Relaxed structures from a DFT study of the etch step HBr(g) → Br (on 2 La) + H (on 1 O) (HBr splitting its H-Br bond, starting over La and O) on bare hexagonal La2O3(0001)

They can include metastable forms and reference structures, such as a clean host or a free molecule. Learned potentials proposed many of the starting structures, and made any amorphous part.

A slab (36 La and 54 O atoms), relaxed in r2SCAN+rVV10 with the first 45 atoms held:
90
Lattice="11.7859 0 0 -5.893 10.2069 0 0 0 27.5" pbc="T T F"
O 1.963 1.134 6
O 5.891 1.134 6
O 9.82 1.134 6
O -0.001 4.536 6
O 3.927 4.536 6
O 7.856 4.536 6
O -1.966 7.938 6
O 1.963 7.938 6
O 5.891 7.938 6
La -0.001 2.267 6.603
La 3.928 2.267 6.603
La 7.856 2.267 6.603
La -1.965 5.67 6.603
La 1.963 5.67 6.603
La 5.892 5.67 6.603
La -3.93 9.072 6.603
La -0.001 9.072 6.603
La 3.928 9.072 6.603
O 3.926 0 8.106
O 7.855 0 8.106
O 11.784 0 8.106
O 1.962 3.402 8.106
O 5.891 3.402 8.106
O 9.819 3.402 8.106
O -0.002 6.805 8.106
O 3.926 6.805 8.106
O 7.855 6.805 8.106
La 1.96 1.131 9.585
La 5.888 1.131 9.585
La 9.817 1.131 9.585
La -0.005 4.533 9.585
La 3.924 4.533 9.585
La 7.853 4.533 9.585
La -1.969 7.936 9.585
La 1.96 7.936 9.585
La 5.888 7.936 9.585
O -0.004 2.265 10.241
O 3.924 2.265 10.241
O 7.853 2.265 10.241
O -1.968 5.668 10.241
O 1.96 5.668 10.241
O 5.889 5.668 10.241
O -3.933 9.07 10.241
O -0.004 9.07 10.241
O 3.924 9.07 10.241
O 1.96 1.131 12.027
O 5.889 1.132 12.027
O 9.817 1.13 12.027
O -0.005 4.534 12.027
O 3.924 4.533 12.028
O 7.853 4.533 12.026
O -1.968 7.936 12.027
O 1.96 7.936 12.027
O 5.888 7.936 12.026
La -0.005 2.265 12.683
La 3.924 2.265 12.683
La 7.853 2.265 12.682
La -1.968 5.667 12.683
La 1.96 5.668 12.682
La 5.888 5.667 12.683
La -3.933 9.07 12.683
La -0.004 9.069 12.683
La 3.924 9.07 12.682
O 1.959 3.399 14.161
O 5.891 3.4 14.161
O 9.817 3.396 14.161
O -0.003 6.801 14.161
O 3.924 6.8 14.161
O 7.852 6.802 14.161
O -1.968 10.201 14.161
O 1.96 10.204 14.162
O 5.89 10.203 14.161
La 1.96 1.131 15.663
La 5.889 1.131 15.663
La 9.816 1.132 15.664
La -0.003 4.533 15.663
La 3.924 4.535 15.663
La 7.852 4.533 15.663
La -1.969 7.937 15.663
La 1.959 7.936 15.664
La 5.889 7.936 15.663
O -0.004 2.265 16.265
O 3.924 2.266 16.263
O 7.852 2.265 16.266
O -1.969 5.667 16.263
O 1.96 5.668 16.267
O 5.889 5.668 16.266
O -3.933 9.07 16.267
O -0.004 9.07 16.266
O 3.924 9.07 16.263

A slab (1 Br, 1 H, 36 La and 54 O atoms), relaxed in r2SCAN+rVV10 with the first 45 atoms held:
92
Lattice="11.7859 0 0 -5.893 10.2069 0 0 0 27.5" pbc="T T F"
O 1.963 1.134 6
O 5.891 1.134 6
O 9.82 1.134 6
O -0.001 4.536 6
O 3.927 4.536 6
O 7.856 4.536 6
O -1.966 7.938 6
O 1.963 7.938 6
O 5.891 7.938 6
La -0.001 2.267 6.603
La 3.928 2.267 6.603
La 7.856 2.267 6.603
La -1.965 5.67 6.603
La 1.963 5.67 6.603
La 5.892 5.67 6.603
La -3.93 9.072 6.603
La -0.001 9.072 6.603
La 3.928 9.072 6.603
O 3.926 0 8.106
O 7.855 0 8.106
O 11.784 0 8.106
O 1.962 3.402 8.106
O 5.891 3.402 8.106
O 9.819 3.402 8.106
O -0.002 6.805 8.106
O 3.926 6.805 8.106
O 7.855 6.805 8.106
La 1.96 1.131 9.585
La 5.888 1.131 9.585
La 9.817 1.131 9.585
La -0.005 4.533 9.585
La 3.924 4.533 9.585
La 7.853 4.533 9.585
La -1.969 7.936 9.585
La 1.96 7.936 9.585
La 5.888 7.936 9.585
O -0.004 2.265 10.241
O 3.924 2.265 10.241
O 7.853 2.265 10.241
O -1.968 5.668 10.241
O 1.96 5.668 10.241
O 5.889 5.668 10.241
O -3.933 9.07 10.241
O -0.004 9.07 10.241
O 3.924 9.07 10.241
O 1.961 1.13 12.028
O 5.889 1.132 12.029
O 9.818 1.13 12.028
O -0.004 4.534 12.028
O 3.923 4.532 12.027
O 7.853 4.533 12.019
O -1.97 7.935 12.029
O 1.96 7.935 12.027
O 5.889 7.937 12.028
La -0.003 2.265 12.685
La 3.924 2.266 12.686
La 7.853 2.27 12.68
La -1.973 5.666 12.681
La 1.961 5.667 12.682
La 5.891 5.667 12.682
La -3.934 9.07 12.686
La -0.005 9.071 12.68
La 3.925 9.07 12.682
O 1.958 3.399 14.162
O 5.896 3.408 14.156
O 9.809 3.403 14.155
O -0.004 6.8 14.167
O 3.924 6.8 14.165
O 7.848 6.787 14.156
O -1.959 10.198 14.161
O 1.959 10.204 14.165
O 5.888 10.203 14.163
La 1.964 1.131 15.681
La 5.892 1.129 15.655
La 9.807 1.13 15.656
La -0.008 4.546 15.656
La 3.924 4.538 15.664
La 7.85 4.538 15.665
La -1.961 7.938 15.655
La 1.961 7.936 15.666
La 5.887 7.937 15.664
O 3.934 2.265 16.248
O -3.926 9.061 16.247
O -0.026 2.278 16.265
O 7.852 2.266 16.267
O -1.97 5.669 16.267
O 1.96 5.669 16.27
O 5.886 5.67 16.275
O -0.002 9.07 16.273
O 3.924 9.07 16.268
Br 1.083 1.625 18.897
H 1.912 1.141 19.956

A slab (1 Br, 1 H, 36 La and 54 O atoms), relaxed in r2SCAN+rVV10 with the first 45 atoms held:
92
Lattice="11.7859 0 0 -5.893 10.2069 0 0 0 27.5" pbc="T T F"
O 1.963 1.134 6
O 5.891 1.134 6
O 9.82 1.134 6
O -0.001 4.536 6
O 3.927 4.536 6
O 7.856 4.536 6
O -1.966 7.938 6
O 1.963 7.938 6
O 5.891 7.938 6
La -0.001 2.267 6.603
La 3.928 2.267 6.603
La 7.856 2.267 6.603
La -1.965 5.67 6.603
La 1.963 5.67 6.603
La 5.892 5.67 6.603
La -3.93 9.072 6.603
La -0.001 9.072 6.603
La 3.928 9.072 6.603
O 3.926 0 8.106
O 7.855 0 8.106
O 11.784 0 8.106
O 1.962 3.402 8.106
O 5.891 3.402 8.106
O 9.819 3.402 8.106
O -0.002 6.805 8.106
O 3.926 6.805 8.106
O 7.855 6.805 8.106
La 1.96 1.131 9.585
La 5.888 1.131 9.585
La 9.817 1.131 9.585
La -0.005 4.533 9.585
La 3.924 4.533 9.585
La 7.853 4.533 9.585
La -1.969 7.936 9.585
La 1.96 7.936 9.585
La 5.888 7.936 9.585
O -0.004 2.265 10.241
O 3.924 2.265 10.241
O 7.853 2.265 10.241
O -1.968 5.668 10.241
O 1.96 5.668 10.241
O 5.889 5.668 10.241
O -3.933 9.07 10.241
O -0.004 9.07 10.241
O 3.924 9.07 10.241
O 5.899 1.101 12.032
O 3.942 4.562 11.987
O 7.809 4.559 11.975
O 5.896 7.902 11.977
O -1.953 7.964 12.048
O 1.931 1.142 12.073
O 9.829 1.132 12.096
O 0.017 4.501 12.106
O 1.952 7.938 12.06
La 3.934 2.288 12.688
La 7.845 2.314 12.667
La -1.992 5.656 12.71
La 1.988 5.657 12.699
La 5.883 5.672 12.68
La 3.97 9.039 12.678
La -3.961 9.059 12.684
La -0.005 9.06 12.666
La -0.014 2.251 12.757
O 9.492 3.562 14.111
O 5.92 9.915 14.107
O 7.867 0.048 14.241
O 5.827 3.321 14.228
O 2.32 3.459 14.244
O -3.881 6.821 14.185
O -0.041 6.778 14.209
O 3.948 6.79 14.157
O 3.893 0.176 14.285
O -0.073 2.259 15.328
La 5.968 1.103 15.637
La 9.718 1.086 15.599
La 1.965 7.971 15.648
La 1.955 1.109 15.659
La 7.884 4.526 15.723
La 3.919 4.612 15.71
La -1.97 7.919 15.701
La 5.907 7.957 15.694
La 0.037 4.597 15.759
O 1.983 5.771 16.227
O -0.004 9.073 16.245
O 7.868 2.241 16.346
O 5.903 5.683 16.253
O -3.915 9.103 16.304
O 3.924 9.086 16.287
O -1.934 5.676 16.359
O 4.07 2.236 16.686
H 3.729 2.327 17.588
Br 1.292 2.91 18.158

A slab (1 Br, 1 H, 36 La and 54 O atoms), relaxed in r2SCAN+rVV10 with the first 45 atoms held:
92
Lattice="11.7859 0 0 -5.893 10.2069 0 0 0 27.5" pbc="T T F"
O 1.963 1.134 6
O 5.891 1.134 6
O 9.82 1.134 6
O -0.001 4.536 6
O 3.927 4.536 6
O 7.856 4.536 6
O -1.966 7.938 6
O 1.963 7.938 6
O 5.891 7.938 6
La -0.001 2.267 6.603
La 3.928 2.267 6.603
La 7.856 2.267 6.603
La -1.965 5.67 6.603
La 1.963 5.67 6.603
La 5.892 5.67 6.603
La -3.93 9.072 6.603
La -0.001 9.072 6.603
La 3.928 9.072 6.603
O 3.926 0 8.106
O 7.855 0 8.106
O 11.784 0 8.106
O 1.962 3.402 8.106
O 5.891 3.402 8.106
O 9.819 3.402 8.106
O -0.002 6.805 8.106
O 3.926 6.805 8.106
O 7.855 6.805 8.106
La 1.96 1.131 9.585
La 5.888 1.131 9.585
La 9.817 1.131 9.585
La -0.005 4.533 9.585
La 3.924 4.533 9.585
La 7.853 4.533 9.585
La -1.969 7.936 9.585
La 1.96 7.936 9.585
La 5.888 7.936 9.585
O -0.004 2.265 10.241
O 3.924 2.265 10.241
O 7.853 2.265 10.241
O -1.968 5.668 10.241
O 1.96 5.668 10.241
O 5.889 5.668 10.241
O -3.933 9.07 10.241
O -0.004 9.07 10.241
O 3.924 9.07 10.241
O 5.923 1.134 11.986
O 9.79 1.154 11.978
O 0.028 4.535 12.047
O 7.854 4.482 11.975
O 3.902 4.556 12.03
O 1.956 1.099 12.072
O 1.96 7.928 12.059
O 5.894 7.946 12.097
O -1.987 7.968 12.104
La -0.027 2.249 12.684
La 3.949 2.261 12.688
La 7.853 2.258 12.681
La 5.925 5.635 12.667
La -1.99 5.653 12.71
La 1.953 5.673 12.667
La -0.001 9.1 12.699
La 3.92 9.125 12.678
La -3.948 9.069 12.755
O 11.549 0.175 14.112
O 7.827 6.437 14.112
O 7.85 0.019 14.156
O 4.164 0.268 14.239
O -1.92 3.435 14.183
O 5.787 3.387 14.225
O -0.044 6.789 14.21
O 3.977 6.783 14.239
O 2.095 3.277 14.284
O -3.973 9.012 15.325
La 3.939 4.614 15.637
La 1.99 7.921 15.649
La 5.801 7.87 15.597
La 1.93 1.137 15.658
La 5.952 1.084 15.711
La 9.845 1.136 15.696
La -0.022 4.54 15.702
La 7.86 4.566 15.723
La -1.892 7.941 15.759
O 7.872 2.269 16.245
O 1.961 5.664 16.241
O 0.097 9.038 16.237
O 0.03 2.264 16.311
O 5.874 5.691 16.348
O 3.938 9.059 16.282
O -1.946 5.693 16.357
O 3.969 2.404 16.684
H 3.874 2.06 17.584
Br -2.74 9.871 18.158

A slab (1 Br, 1 H, 36 La and 54 O atoms), relaxed in r2SCAN+rVV10 with the first 45 atoms held:
92
Lattice="11.7859 0 0 -5.893 10.2069 0 0 0 27.5" pbc="T T F"
O 1.963 1.134 6
O 5.891 1.134 6
O 9.82 1.134 6
O -0.001 4.536 6
O 3.927 4.536 6
O 7.856 4.536 6
O -1.966 7.938 6
O 1.963 7.938 6
O 5.891 7.938 6
La -0.001 2.267 6.603
La 3.928 2.267 6.603
La 7.856 2.267 6.603
La -1.965 5.67 6.603
La 1.963 5.67 6.603
La 5.892 5.67 6.603
La -3.93 9.072 6.603
La -0.001 9.072 6.603
La 3.928 9.072 6.603
O 3.926 0 8.106
O 7.855 0 8.106
O 11.784 0 8.106
O 1.962 3.402 8.106
O 5.891 3.402 8.106
O 9.819 3.402 8.106
O -0.002 6.805 8.106
O 3.926 6.805 8.106
O 7.855 6.805 8.106
La 1.96 1.131 9.585
La 5.888 1.131 9.585
La 9.817 1.131 9.585
La -0.005 4.533 9.585
La 3.924 4.533 9.585
La 7.853 4.533 9.585
La -1.969 7.936 9.585
La 1.96 7.936 9.585
La 5.888 7.936 9.585
O -0.004 2.265 10.241
O 3.924 2.265 10.241
O 7.853 2.265 10.241
O -1.968 5.668 10.241
O 1.96 5.668 10.241
O 5.889 5.668 10.241
O -3.933 9.07 10.241
O -0.004 9.07 10.241
O 3.924 9.07 10.241
O 7.852 4.578 11.945
O -0.007 4.537 12.03
O 3.928 4.537 12.03
O -1.956 7.905 11.974
O 5.876 7.904 11.975
O 5.843 1.114 12.121
O 9.863 1.115 12.119
O 1.96 1.168 12.144
O 1.96 7.945 12.064
La 7.853 2.337 12.676
La -1.981 5.646 12.681
La 5.901 5.646 12.681
La 1.96 5.652 12.705
La -3.933 9.031 12.685
La -0.046 9.032 12.661
La 3.965 9.033 12.661
La -0.003 2.326 12.752
La 3.923 2.326 12.752
O 6.102 3.516 14.075
O 9.603 3.518 14.075
O 1.963 3.577 14.109
O 7.857 0.01 14.245
O -0.088 6.829 14.21
O 4.007 6.83 14.211
O -3.93 6.863 14.275
O -2.124 9.86 14.251
O 6.042 9.858 14.253
La 1.961 1.138 15.575
La 5.99 1.062 15.602
La 9.718 1.06 15.605
O -0.089 2.204 15.579
O 4.011 2.202 15.587
La 7.854 4.513 15.696
La -1.887 7.856 15.673
La 5.806 7.857 15.674
La 1.961 7.977 15.656
La 0.051 4.544 15.758
La 3.87 4.543 15.759
O 1.96 5.786 16.187
O 7.853 2.229 16.332
O -1.928 5.614 16.34
O 5.848 5.614 16.338
O 0.007 9.067 16.326
O 3.914 9.066 16.33
O -3.934 9.089 16.765
H -3.933 9.144 17.727
Br 1.956 3.033 18.018

A slab (1 Br, 1 H, 36 La and 54 O atoms), relaxed in r2SCAN+rVV10 with the first 45 atoms held:
92
Lattice="11.7859 0 0 -5.893 10.2069 0 0 0 27.5" pbc="T T F"
O 1.963 1.134 6
O 5.891 1.134 6
O 9.82 1.134 6
O -0.001 4.536 6
O 3.927 4.536 6
O 7.856 4.536 6
O -1.966 7.938 6
O 1.963 7.938 6
O 5.891 7.938 6
La -0.001 2.267 6.603
La 3.928 2.267 6.603
La 7.856 2.267 6.603
La -1.965 5.67 6.603
La 1.963 5.67 6.603
La 5.892 5.67 6.603
La -3.93 9.072 6.603
La -0.001 9.072 6.603
La 3.928 9.072 6.603
O 3.926 0 8.106
O 7.855 0 8.106
O 11.784 0 8.106
O 1.962 3.402 8.106
O 5.891 3.402 8.106
O 9.819 3.402 8.106
O -0.002 6.805 8.106
O 3.926 6.805 8.106
O 7.855 6.805 8.106
La 1.96 1.131 9.585
La 5.888 1.131 9.585
La 9.817 1.131 9.585
La -0.005 4.533 9.585
La 3.924 4.533 9.585
La 7.853 4.533 9.585
La -1.969 7.936 9.585
La 1.96 7.936 9.585
La 5.888 7.936 9.585
O -0.004 2.265 10.241
O 3.924 2.265 10.241
O 7.853 2.265 10.241
O -1.968 5.668 10.241
O 1.96 5.668 10.241
O 5.889 5.668 10.241
O -3.933 9.07 10.241
O -0.004 9.07 10.241
O 3.924 9.07 10.241
O 7.809 4.516 11.945
O 5.921 1.132 11.98
O 9.816 1.131 12.042
O 3.95 4.563 11.973
O 5.887 7.926 12.015
O 0.031 4.5 12.12
O 1.948 7.933 12.059
O -1.971 7.985 12.11
O 1.925 1.112 12.153
La 3.957 2.289 12.688
La 7.863 2.289 12.681
La -2.032 5.635 12.674
La 2.015 5.651 12.661
La 5.913 5.672 12.682
La -3.986 9.032 12.747
La 0.009 9.119 12.659
La 3.941 9.07 12.703
La -0.054 2.239 12.757
O 9.58 3.547 14.075
O 7.869 6.597 14.064
O 5.748 10.05 14.122
O 7.796 0.056 14.221
O 2.356 3.463 14.246
O 3.928 6.73 14.209
O -0.011 6.783 14.247
O 4.122 0.296 14.263
O 5.84 3.359 14.273
O 0.006 2.364 15.477
La 1.961 1.119 15.574
La 0.008 4.659 15.601
La -1.864 7.885 15.613
La 5.997 1.1 15.674
La 7.873 4.542 15.694
La 3.949 4.649 15.676
La 1.926 7.915 15.666
O -3.831 9.029 15.688
La 9.825 1.076 15.753
La 5.851 7.996 15.772
O 3.816 9.016 16.218
O 7.918 2.257 16.344
O -1.936 5.683 16.335
O 1.956 5.677 16.341
O 5.919 5.735 16.321
O 0.004 9.064 16.325
O 3.906 2.261 16.765
H 3.851 2.23 17.726
Br 0.264 0.31 18.024
